Relaxed structures from a DFT study of these cases:
- an O vacancy near the interface of amorphous Al2O3 on amorphous InGaZnO4
- an O vacancy with added H near the interface of amorphous Al2O3 on amorphous InGaZnO4

They can include metastable forms and reference structures, such as a clean host or a free molecule. Learned potentials proposed many of the starting structures, and made any amorphous part.

A periodic cell (Al52Ga20HIn20O157Zn20, charge +1), relaxed in r2SCAN:
270
Lattice="11 0 0 0 11 0 0 0 25.6374" pbc="T T T"
Ga 8.244 3.747 0.185
O 7.564 9.383 0.153
O 0.234 9.878 0.217
In 2.749 4.066 0.529
Zn 6.736 0.023 0.691
Zn 3.504 0.622 0.657
H 5.643 7.797 0.751
In 3.712 7.68 1.025
In 9.379 9 1.035
O 7.792 5.366 1.123
O 4.137 5.561 1.074
O 1.547 7.792 1.103
O 5.812 3.173 1.231
Ga 5.933 5.097 1.301
In 0.247 6.207 1.313
Zn 0.196 2.852 1.567
O 9.317 3.196 1.593
O 3.358 9.899 1.592
O 0.326 0.909 1.706
O 3.02 2.264 1.664
Zn 1.479 9.742 1.81
O 1.096 4.455 2.198
O 5.778 0.236 2.381
O 9.7 7.346 2.454
O 8.817 10.442 2.529
Ga 5.881 2.052 2.637
Zn 8.348 5.718 2.98
Ga 10.369 0.234 3.126
O 6.231 5.611 3.137
O 4.337 7.759 3.063
Ga 2.879 2.017 3.477
Zn 8.979 2.856 3.467
O 0.405 9.649 3.468
In 4.291 9.907 3.509
O 1.074 6.673 3.598
O 7.338 1.97 3.72
O 4.656 2.613 3.941
Ga 10.727 7.902 3.947
Ga 1.348 4.837 4.03
O 2.864 0.333 4.15
Zn 4.965 4.661 4.218
Zn 2.9 7.122 4.205
In 7.46 10.886 4.233
O 9.325 4.572 4.255
O 1.656 2.98 4.408
In 6.039 7.364 4.412
O 10.131 1.421 4.503
O 6.032 9.421 4.535
O 3.173 5.199 4.625
Zn 1.581 10.113 5.028
O 7.949 6.914 5.087
O 2.974 8.795 5.136
Ga 5.641 2.358 5.641
O 6.194 4.119 5.648
O 8.812 10.08 5.638
Zn 0.11 2.853 5.672
O 10.684 8.061 5.728
O 0.798 4.879 5.899
O 6.616 0.89 5.987
In 8.301 4.977 6.005
O 5.037 6.766 6.172
In 2.724 4.044 6.45
O 4.044 2.295 6.613
In 9.798 0.509 6.729
In 8.731 8.221 6.689
O 0.876 10.712 6.742
Zn 0.302 6.515 6.775
In 3.879 8.267 6.965
Zn 2.686 0.87 7.116
O 9.675 2.617 7.05
O 1.441 2.509 7.21
O 4.156 10.365 7.341
Zn 5.653 5.363 7.439
O 9.444 6.25 7.42
O 1.774 7.633 7.615
In 6.38 10.8 7.732
O 7.012 8.779 7.811
O 7.438 4.459 7.852
Ga 0.834 9.243 7.9
O 3.97 4.488 8.059
O 8.414 0.404 8.36
In 8.036 2.565 8.548
O 10.122 8.909 8.489
O 6.014 1.887 8.618
Ga 4.336 2.691 8.577
In 0.215 3.061 8.823
O 3.287 1.142 9.113
Zn 8.551 5.535 9.063
O 4.184 8.296 9.085
Ga 3.858 10.187 9.248
O 5.905 6.091 9.311
O 10.907 1.062 9.4
O 1.933 9.731 9.36
Zn 2.235 7.569 9.6
O 9.439 3.832 9.673
In 6.297 8.134 9.669
O 5.659 10.401 9.869
O 1.662 3.915 10.027
Zn 1.602 0.517 10.051
Ga 9.967 7.937 10.092
O 8.299 7.091 10.233
In 9.335 0.175 10.388
O 4.5 3.391 10.411
Ga 4.666 5.262 10.358
O 0.456 6.935 10.391
Zn 5.992 1.34 10.549
O 7.918 1.708 10.65
O 3.169 6.372 10.787
Ga 2.833 3.015 11.217
O 9.736 9.365 11.292
O 2.13 1.392 11.646
In 1.176 5.344 11.623
In 9.138 3.008 11.727
O 3.4 9.341 11.789
O 5.403 5.905 12.037
Zn 7.487 6.352 11.977
Ga 4.216 7.489 11.972
O 5.909 8.446 11.976
O 5.17 1.214 12.257
O 10.966 3.644 12.294
Zn 5.029 10.308 12.331
O 10.054 0.997 12.481
O 8.109 4.639 12.452
O 2.784 4.207 12.592
Ga 0.856 1.25 12.933
Ga 9.799 8.943 13.105
O 8.307 7.773 13.249
Ga 2.283 9.116 13.271
Zn 4.337 4.865 13.435
O 0.54 8.28 13.401
O 3.234 7.363 13.496
O 0.523 5.624 13.643
Ga 5.942 2.019 13.672
O 7.807 2.196 13.735
Ga 6.691 8.452 13.789
O 1.496 10.753 13.818
O 5.869 3.821 14.02
Al 0.042 3.993 14.092
Al 7.724 4.089 14.08
O 6.263 10.21 14.053
O 0.774 2.371 14.351
Al 0.634 7.001 14.644
O 9.517 9.988 14.589
In 9.32 1.103 14.766
O 9.402 3.804 14.862
O 7.446 5.606 15.053
O 3.099 9.261 15.074
O 5.717 7.628 15.227
O 4.115 5.709 15.328
Al 3.626 7.531 15.306
O 5.33 1.462 15.368
O 10.21 7.28 15.628
Al 1.916 10.473 15.55
O 1.967 6.783 15.733
Al 6.19 10.944 15.658
O 3.052 3.391 15.767
Al 5.808 5.731 15.832
O 0.669 4.253 16.001
Al 2.447 5.049 16.047
Al 8.646 6.522 16.035
Al 1.381 2.506 16.061
Al 9.828 9.021 16.092
O 7.83 0.336 16.212
O 2.238 0.995 16.282
O 8.169 8.278 16.33
O 0.487 9.704 16.335
Al 4.594 2.786 16.371
O 10.504 1.877 16.524
Al 9.786 3.582 16.678
O 5.728 4.135 16.77
O 5.534 9.776 16.792
Al 6.508 8.242 16.926
O 8.928 5.174 17.188
O 8.053 2.841 17.25
O 3.954 7.684 17.282
O 6.643 6.415 17.375
Al 7.267 4.368 17.612
O 2.746 10.202 17.735
Al 7.892 1.177 17.763
O 2.514 5.204 17.823
Al 4.19 9.331 17.835
O 4.293 1.97 17.896
O 1.54 2.588 18.041
Al 1.01 9.612 18.038
Al 2.645 1.071 18.117
Al 2.723 6.874 18.305
O 10.324 3.533 18.491
O 1.375 7.969 18.516
O 10.167 9.106 18.462
O 6.477 0.568 18.649
Al 10.871 1.796 18.613
Al 1.171 4.305 18.651
O 6.749 8.53 18.708
O 0.848 0.21 18.827
O 9.3 0.829 18.762
O 0.138 5.754 18.89
Al 7.221 6.819 19.136
Al 9.468 5.06 19.217
Al 10.71 7.455 19.224
O 7.474 4.774 19.328
O 8.958 6.856 19.322
Al 5.107 1.549 19.44
O 4.562 9.381 19.63
Al 9.477 10.292 19.609
Al 6.389 10 19.781
O 3.371 0.924 19.863
O 3.457 6.731 19.92
O 5.945 6.424 20.327
O 0.433 1.924 20.438
O 5.956 2.871 20.434
O 1.907 4.245 20.352
O 8.002 10.175 20.496
Al 0.94 0.201 20.709
Al 4.841 7.796 20.684
Al 6.197 4.684 20.77
O 2.077 9.779 20.85
O 5.612 0.393 20.901
O 9.787 4.694 20.937
O 0.145 7.504 20.942
Al 3.743 10.516 20.922
O 10.434 10.323 21.049
Al 2.966 5.488 21.078
Al 1.259 3.018 21.479
O 6.201 8.797 21.457
Al 6.632 1.743 21.72
Al 1.667 8.171 21.747
O 4.406 4.643 21.775
Al 0.072 5.81 21.761
O 3.632 8.196 21.977
O 1.827 6.296 22.15
Al 7.612 9.601 22.118
O 8.237 2.41 22.308
O 7.203 4.94 22.263
O 0.947 0.448 22.527
O 2.658 2.424 22.46
Al 8.906 4.268 22.451
O 0.446 4.005 22.662
O 3.823 10.937 22.729
Al 10.589 10.194 22.841
Al 4.12 3.287 22.898
O 7.162 0.173 23.018
O 9.821 6.021 22.994
O 9.047 9.031 22.995
O 5.518 2.155 23.085
Al 2.412 0.838 23.299
O 0.752 8.827 23.259
Al 5.371 0.11 23.63
Al 4.198 8.181 23.605
Al 6.591 5.729 23.74
Al 8.458 1.375 23.779
Al 9.337 7.444 23.805
O 5.275 6.854 24.004
O 9.926 0.434 24.139
O 5.45 9.373 24.127
O 9.306 3.843 24.257
O 7.689 7.049 24.309
Al 0.1 3.942 24.362
O 4.018 3.37 24.656
O 2.89 8.223 24.733
O 6.512 4.348 24.824
O 2.1 0.491 24.958
Al 5.727 2.671 25.044
Al 6.487 8.189 24.983
Al 1.088 8.433 25
O 7.542 1.931 25.212
O 5.198 0.855 25.263
O 0.504 2.502 25.261
O 1.05 5.115 25.293
O 10.348 7.567 25.282
Al 0.361 0.704 25.444

A periodic cell (Al52Ga20HIn20O157Zn20, charge +1), relaxed in r2SCAN:
270
Lattice="11 0 0 0 11 0 0 0 25.6374" pbc="T T T"
Ga 8.396 3.801 0.15
O 0.225 9.914 0.229
Al 5.895 10.078 0.295
O 7.666 10.202 0.337
In 2.621 3.957 0.476
Zn 3.412 0.494 0.693
H 5.455 8.508 0.879
In 9.268 9.001 0.917
In 3.658 7.607 0.977
O 1.458 7.658 1.045
In 0.023 6.126 1.101
O 5.783 3.028 1.187
Ga 5.697 4.93 1.165
O 9.144 5.178 1.175
O 3.959 5.478 1.156
Zn 8.166 0.851 1.254
O 9.069 2.559 1.503
Zn 10.996 2.878 1.617
O 3.185 9.779 1.638
O 3.114 2.192 1.656
O 0.394 0.961 1.756
Zn 1.345 9.513 1.819
O 5.46 10.963 1.963
O 1.017 4.41 2.123
Ga 5.655 1.731 2.437
O 9.664 7.497 2.485
O 8.998 10.423 2.603
O 6.428 5.49 2.808
Zn 8.527 5.74 2.958
O 4.396 7.609 3.032
Ga 10.542 0.231 3.206
O 7.317 1.5 3.215
Ga 2.858 1.923 3.45
In 4.295 9.775 3.45
Zn 8.768 2.72 3.508
O 1.118 6.643 3.631
O 0.494 9.631 3.565
O 4.701 2.457 3.862
Ga 1.391 4.792 3.914
Ga 10.767 7.881 3.929
Zn 5.097 4.546 4.011
O 2.959 0.274 4.199
O 9.314 4.359 4.233
Zn 2.954 7.011 4.188
O 1.649 2.92 4.347
In 6.1 7.261 4.297
In 7.638 10.725 4.329
O 6.13 9.337 4.375
O 10.07 1.388 4.547
O 3.282 5.06 4.488
O 7.99 6.79 4.985
O 3.081 8.699 5.111
Zn 1.705 10.033 5.064
O 6.336 3.958 5.396
Ga 5.62 2.266 5.572
Zn 0.056 2.864 5.606
O 10.698 7.99 5.725
O 0.846 4.835 5.805
O 8.899 10.041 5.806
O 6.697 0.866 5.91
In 8.303 4.874 5.969
O 5.125 6.699 6.109
In 2.749 3.964 6.33
O 4.061 2.224 6.557
Zn 0.346 6.443 6.716
In 8.774 8.129 6.707
O 0.961 10.64 6.752
In 9.919 0.476 6.903
In 3.978 8.206 6.941
Zn 2.695 0.831 7.082
O 1.432 2.477 7.149
O 9.667 2.609 7.068
O 4.229 10.317 7.305
O 9.46 6.151 7.373
Zn 5.646 5.389 7.477
O 1.833 7.557 7.586
In 6.428 10.764 7.69
O 7.379 4.433 7.803
O 7.02 8.711 7.777
O 3.983 4.437 7.94
Ga 0.887 9.151 7.887
O 8.401 0.375 8.399
In 8.021 2.552 8.546
Ga 4.348 2.673 8.532
O 10.168 8.843 8.472
O 6.014 1.846 8.58
In 0.217 3.06 8.774
Zn 8.529 5.51 9.033
O 3.3 1.114 9.061
O 4.22 8.252 9.056
O 10.904 0.996 9.239
Ga 3.889 10.151 9.207
O 5.926 6.063 9.346
O 1.976 9.692 9.341
Zn 2.284 7.504 9.573
O 9.432 3.821 9.655
In 6.327 8.125 9.679
O 5.686 10.364 9.834
Zn 1.601 0.496 9.981
O 1.644 3.906 10.007
Ga 10 7.92 10.104
O 8.326 7.071 10.218
In 9.362 0.192 10.407
O 4.495 3.384 10.363
Ga 4.717 5.243 10.438
O 0.493 6.918 10.388
Zn 6.005 1.286 10.523
O 7.913 1.722 10.642
O 3.208 6.354 10.802
Ga 2.832 3.006 11.177
O 9.748 9.355 11.284
O 2.102 1.388 11.581
In 1.182 5.33 11.632
In 9.136 3.016 11.729
O 3.423 9.336 11.792
Zn 7.527 6.375 12.002
Ga 4.236 7.488 11.992
O 5.93 8.44 11.986
O 5.428 5.897 12.087
O 5.198 1.205 12.245
O 10.97 3.638 12.31
O 10.085 0.99 12.362
Zn 5.029 10.304 12.371
O 8.13 4.654 12.467
O 2.805 4.184 12.568
Ga 0.857 1.253 12.906
Ga 9.812 8.974 13.113
O 8.324 7.8 13.256
Ga 2.291 9.117 13.268
O 0.544 8.292 13.405
Zn 4.334 4.843 13.474
O 3.237 7.364 13.501
O 0.511 5.632 13.636
Ga 5.978 2.004 13.666
O 7.851 2.194 13.727
Ga 6.705 8.46 13.816
O 1.517 10.769 13.8
O 5.89 3.803 14.012
Al 0.029 4.002 14.113
Al 7.728 4.107 14.095
O 6.275 10.221 14.068
O 0.691 2.328 14.363
Al 0.629 7.008 14.645
O 9.534 10.023 14.6
In 9.34 1.132 14.829
O 9.389 3.822 14.896
O 7.444 5.635 15.055
O 3.113 9.277 15.061
O 5.721 7.648 15.244
O 4.127 5.722 15.333
Al 3.631 7.547 15.316
O 5.343 1.474 15.364
Al 1.931 10.489 15.543
O 10.208 7.294 15.635
O 3.06 3.406 15.748
O 1.971 6.796 15.72
Al 6.198 10.957 15.678
Al 5.815 5.761 15.859
O 0.686 4.267 15.968
Al 1.38 2.524 16.065
Al 2.454 5.067 16.052
Al 8.642 6.54 16.055
Al 9.841 9.038 16.117
O 7.834 0.363 16.239
O 2.239 1.014 16.272
O 8.171 8.302 16.335
O 0.505 9.717 16.329
Al 4.602 2.8 16.372
O 10.495 1.907 16.563
Al 9.756 3.602 16.717
O 5.732 4.155 16.776
O 5.543 9.79 16.809
Al 6.519 8.264 16.961
O 8.913 5.194 17.21
O 8.04 2.864 17.298
O 3.957 7.703 17.289
O 6.642 6.438 17.398
Al 7.247 4.391 17.668
O 2.765 10.22 17.725
Al 7.884 1.194 17.801
O 2.519 5.236 17.824
O 4.298 1.986 17.896
Al 4.205 9.346 17.862
O 1.547 2.623 18.022
Al 1.027 9.633 18.039
Al 2.646 1.089 18.115
Al 2.74 6.898 18.335
O 10.327 3.565 18.506
O 1.383 7.989 18.517
O 10.178 9.135 18.451
Al 10.873 1.821 18.613
O 6.473 0.583 18.678
Al 1.182 4.331 18.663
O 6.749 8.548 18.738
O 0.869 0.246 18.799
O 9.303 0.844 18.78
O 0.146 5.778 18.905
Al 9.47 5.099 19.238
Al 7.222 6.839 19.182
Al 10.724 7.483 19.245
O 8.967 6.896 19.319
O 7.465 4.827 19.375
Al 5.101 1.578 19.459
Al 9.468 10.3 19.622
O 4.57 9.4 19.653
Al 6.392 10.016 19.833
O 3.367 0.94 19.864
O 3.473 6.777 19.953
O 1.949 4.265 20.335
O 0.468 1.961 20.412
O 5.96 2.911 20.439
O 5.969 6.475 20.406
O 8.011 10.153 20.526
Al 0.952 0.232 20.684
Al 4.845 7.83 20.771
O 2.059 9.786 20.814
O 5.622 0.43 20.926
Al 6.17 4.735 20.884
Al 3.712 10.508 20.911
O 9.754 4.763 20.959
O 0.151 7.537 20.963
O 10.45 10.371 21.036
Al 2.975 5.518 21.093
Al 1.311 3.037 21.458
O 6.184 8.861 21.521
Al 6.661 1.78 21.694
O 4.406 4.642 21.734
Al 0.073 5.846 21.79
Al 1.702 8.203 21.777
O 3.656 8.286 22.051
O 8.252 2.463 22.225
O 1.837 6.33 22.152
Al 7.627 9.609 22.186
O 7.134 4.955 22.446
O 0.96 0.512 22.495
O 2.683 2.494 22.517
Al 8.863 4.338 22.461
O 0.489 4.039 22.606
O 3.796 10.995 22.667
Al 10.614 10.239 22.832
Al 4.161 3.351 22.924
O 7.197 0.233 22.981
O 9.828 6.03 23.041
O 9.113 9.102 22.99
O 5.539 2.18 23.086
Al 2.419 0.878 23.28
O 0.804 8.902 23.253
Al 5.372 0.138 23.476
Al 8.5 1.464 23.709
Al 4.316 8.172 23.7
Al 9.26 7.482 23.786
Al 6.603 5.979 23.913
O 5.013 6.613 23.938
O 9.966 0.531 24.148
O 9.369 3.737 24.177
O 5.417 9.503 24.24
Al 0.146 3.936 24.292
O 7.684 7.224 24.358
O 4.148 3.433 24.693
O 2.904 8.291 24.755
O 2.102 0.539 24.937
Al 5.721 2.508 25.05
Al 1.087 8.451 24.976
O 7.522 2.103 25.068
O 5.181 0.747 25.197
O 1.096 5.123 25.174
O 10.318 7.665 25.221
O 0.554 2.565 25.334
O 6.73 4.717 25.259
Al 0.394 0.734 25.476

A periodic cell (Al52Ga20HIn20O157Zn20, charge +1), relaxed in r2SCAN:
270
Lattice="11 0 0 0 11 0 0 0 25.6374" pbc="T T T"
Ga 8.321 3.705 0.317
O 7.638 9.508 0.285
O 0.291 9.953 0.283
In 2.559 3.922 0.507
Zn 6.903 0.256 0.664
Zn 3.638 0.517 0.718
H 5.901 6.705 0.669
O 9.008 5.274 1.094
In 3.49 7.483 1.094
O 1.368 7.731 1.111
O 5.867 3.249 1.239
Ga 5.661 5.213 1.223
In 10.969 6.12 1.164
In 9.453 9.078 1.167
O 3.786 5.403 1.344
O 3.367 9.735 1.544
O 3.112 2.195 1.633
O 9.062 2.612 1.629
Zn 10.95 2.893 1.699
O 0.452 0.98 1.813
Zn 1.509 9.671 1.875
O 5.63 0.312 2.158
O 0.933 4.453 2.186
Ga 5.803 2.072 2.605
O 9.714 7.471 2.565
O 8.887 10.516 2.631
O 6.425 5.523 2.991
Zn 8.486 5.724 2.956
O 4.451 7.683 2.993
Ga 10.46 0.283 3.196
Ga 2.883 1.986 3.429
In 4.412 9.868 3.403
O 0.478 9.682 3.529
Zn 8.836 2.785 3.552
O 1.198 6.703 3.671
O 7.166 1.919 3.831
O 4.626 2.64 3.933
Ga 1.395 4.845 3.965
Ga 10.844 7.911 3.986
O 2.968 0.286 4.058
Zn 5.062 4.652 4.135
O 9.322 4.48 4.266
Zn 3.035 7.079 4.254
In 6.152 7.331 4.328
O 6.198 9.399 4.34
O 1.675 2.961 4.356
In 7.619 10.892 4.393
O 10.087 1.445 4.546
O 3.25 5.149 4.581
Zn 1.746 10.106 5.022
O 8.014 6.891 5.1
O 3.145 8.789 5.104
Ga 5.71 2.311 5.56
Zn 0.087 2.85 5.626
O 6.232 4.098 5.612
O 0.829 4.829 5.842
O 10.759 8.045 5.777
O 8.936 10.099 5.796
In 8.318 4.955 6.006
O 6.641 0.843 6.066
O 5.125 6.756 6.104
In 2.762 3.953 6.347
O 4.1 2.232 6.575
Zn 0.354 6.445 6.74
In 8.785 8.193 6.718
O 1 10.659 6.732
In 9.942 0.463 6.979
In 3.983 8.234 6.966
Zn 2.733 0.835 7.113
O 9.694 2.588 7.097
O 1.453 2.464 7.157
Zn 5.655 5.322 7.401
O 9.493 6.208 7.421
O 4.206 10.324 7.375
O 1.866 7.555 7.578
O 7.447 4.447 7.848
O 7.028 8.751 7.824
Ga 0.902 9.144 7.822
In 6.39 10.783 7.809
O 3.966 4.452 7.989
O 8.391 0.376 8.45
O 10.181 8.885 8.445
Ga 4.34 2.671 8.53
O 6.013 1.876 8.64
In 8.027 2.555 8.551
In 0.227 3.05 8.767
O 3.284 1.126 9.102
Zn 8.58 5.511 9.055
O 4.217 8.256 9.1
O 10.887 0.987 9.239
O 5.899 6.049 9.294
O 1.947 9.676 9.332
Ga 3.858 10.146 9.272
Zn 2.254 7.519 9.572
O 9.463 3.816 9.67
In 6.316 8.086 9.672
O 5.637 10.397 9.938
Zn 1.574 0.478 9.977
O 1.653 3.877 10.007
Ga 9.989 7.923 10.047
O 8.316 7.071 10.218
In 9.33 0.209 10.42
O 4.489 3.37 10.383
Ga 4.672 5.237 10.362
O 0.463 6.903 10.358
Zn 5.962 1.396 10.569
O 7.891 1.747 10.667
O 3.162 6.335 10.788
Ga 2.828 2.967 11.184
O 9.734 9.352 11.235
O 2.079 1.353 11.59
In 1.178 5.308 11.595
In 9.131 3.036 11.71
O 3.392 9.333 11.779
O 5.39 5.888 12.038
Zn 7.481 6.357 11.976
Ga 4.198 7.475 11.966
O 5.897 8.422 11.976
O 5.137 1.22 12.274
O 10.969 3.617 12.294
Zn 5.05 10.304 12.255
O 10.054 0.992 12.379
O 8.1 4.648 12.458
O 2.773 4.147 12.576
Ga 0.835 1.232 12.907
Ga 9.783 8.934 13.031
O 8.287 7.781 13.232
Ga 2.273 9.131 13.263
Zn 4.316 4.832 13.423
O 0.521 8.286 13.37
O 3.208 7.366 13.487
O 0.508 5.613 13.6
Ga 5.933 2.002 13.687
O 7.802 2.192 13.74
Ga 6.667 8.459 13.784
O 1.464 10.75 13.83
O 5.854 3.808 14.02
Al 0.015 3.99 14.084
Al 7.699 4.088 14.078
O 6.259 10.218 14.053
O 0.649 2.308 14.361
O 9.485 10.026 14.482
Al 0.613 6.991 14.594
In 9.326 1.14 14.779
O 9.372 3.821 14.865
O 7.412 5.606 15.049
O 3.037 9.246 15.084
O 5.691 7.627 15.22
O 4.082 5.7 15.314
Al 3.584 7.52 15.296
O 5.328 1.464 15.393
O 10.162 7.281 15.541
Al 1.856 10.454 15.582
O 1.922 6.772 15.71
Al 6.194 10.945 15.665
O 3.021 3.379 15.76
Al 5.773 5.728 15.828
O 0.647 4.254 15.947
Al 9.768 9.026 15.929
Al 2.413 5.042 16.035
Al 8.615 6.526 16.016
Al 1.337 2.509 16.059
O 7.845 0.333 16.219
O 2.179 0.996 16.276
O 8.148 8.294 16.305
Al 4.561 2.778 16.387
O 0.373 9.71 16.358
O 10.465 1.903 16.561
Al 9.747 3.609 16.682
O 5.688 4.137 16.785
O 5.492 9.776 16.775
Al 6.477 8.246 16.91
O 8.028 2.865 17.247
O 8.91 5.205 17.189
O 3.902 7.679 17.255
O 6.621 6.42 17.365
Al 7.233 4.389 17.623
O 2.66 10.187 17.693
Al 7.885 1.196 17.768
O 2.454 5.217 17.811
Al 4.121 9.334 17.79
O 4.233 1.952 17.91
O 1.507 2.614 18.024
Al 2.58 1.071 18.111
Al 0.916 9.606 18.068
Al 2.67 6.886 18.292
O 10.306 3.586 18.485
O 1.323 7.966 18.537
O 6.448 0.586 18.608
Al 10.84 1.842 18.606
Al 1.146 4.319 18.689
O 6.722 8.54 18.679
O 10.193 9.157 18.691
O 0.811 0.241 18.811
O 9.276 0.891 18.81
O 0.133 5.779 19.015
Al 7.189 6.838 19.138
Al 9.439 5.091 19.231
O 7.451 4.797 19.334
O 8.928 6.875 19.333
Al 10.671 7.49 19.331
Al 5.078 1.576 19.445
O 4.492 9.394 19.573
Al 6.34 10.017 19.711
Al 9.498 10.397 19.721
O 3.234 0.929 19.895
O 3.415 6.764 19.902
O 5.924 6.452 20.331
O 0.441 1.982 20.406
O 5.952 2.869 20.428
O 1.927 4.236 20.351
O 7.968 10.191 20.466
Al 1.028 0.28 20.652
Al 4.779 7.806 20.674
O 5.524 0.413 20.829
Al 6.148 4.698 20.792
O 2.037 9.776 20.865
Al 3.735 10.514 20.917
O 9.737 4.719 20.955
Al 2.946 5.512 21.052
O 0.042 7.533 21.077
O 10.43 10.497 21.197
O 6.095 8.861 21.37
Al 1.34 2.987 21.488
O 4.401 4.682 21.666
Al 6.575 1.728 21.78
Al 0.049 5.768 21.792
Al 1.638 8.197 21.788
O 3.599 8.209 22.021
Al 7.475 9.667 22.038
O 1.796 6.304 22.136
O 8.252 2.367 22.236
O 7.18 4.909 22.312
Al 8.847 4.191 22.396
O 1.148 0.665 22.462
O 2.77 2.551 22.519
O 0.461 3.965 22.63
O 3.87 10.942 22.735
O 6.974 0.158 22.939
Al 4.186 3.478 22.947
Al 10.874 10.515 22.903
O 5.614 2.445 23.106
O 9.816 5.863 23.12
Al 2.581 0.971 23.347
O 8.439 8.839 23.252
O 0.75 8.983 23.299
Al 4.199 7.934 23.645
Al 5.353 10.9 23.689
Al 6.566 5.67 23.822
O 5.063 6.463 23.752
Al 8.709 1.721 23.852
Al 9.258 7.298 23.858
O 10.056 0.555 24.148
O 9.333 3.499 24.203
O 5.497 9.155 24.152
Al 0.109 3.932 24.325
O 7.641 6.905 24.502
Al 7.098 8.569 24.583
O 4.09 3.528 24.714
O 2.865 8.108 24.769
O 2.181 0.556 24.974
Al 5.761 2.691 25.015
O 6.73 4.378 25.018
Al 1.043 8.456 25.032
O 5.178 0.859 25.157
O 7.527 1.868 25.185
O 1.007 5.152 25.205
O 10.288 7.697 25.226
O 0.595 2.592 25.386
Al 0.511 0.778 25.598
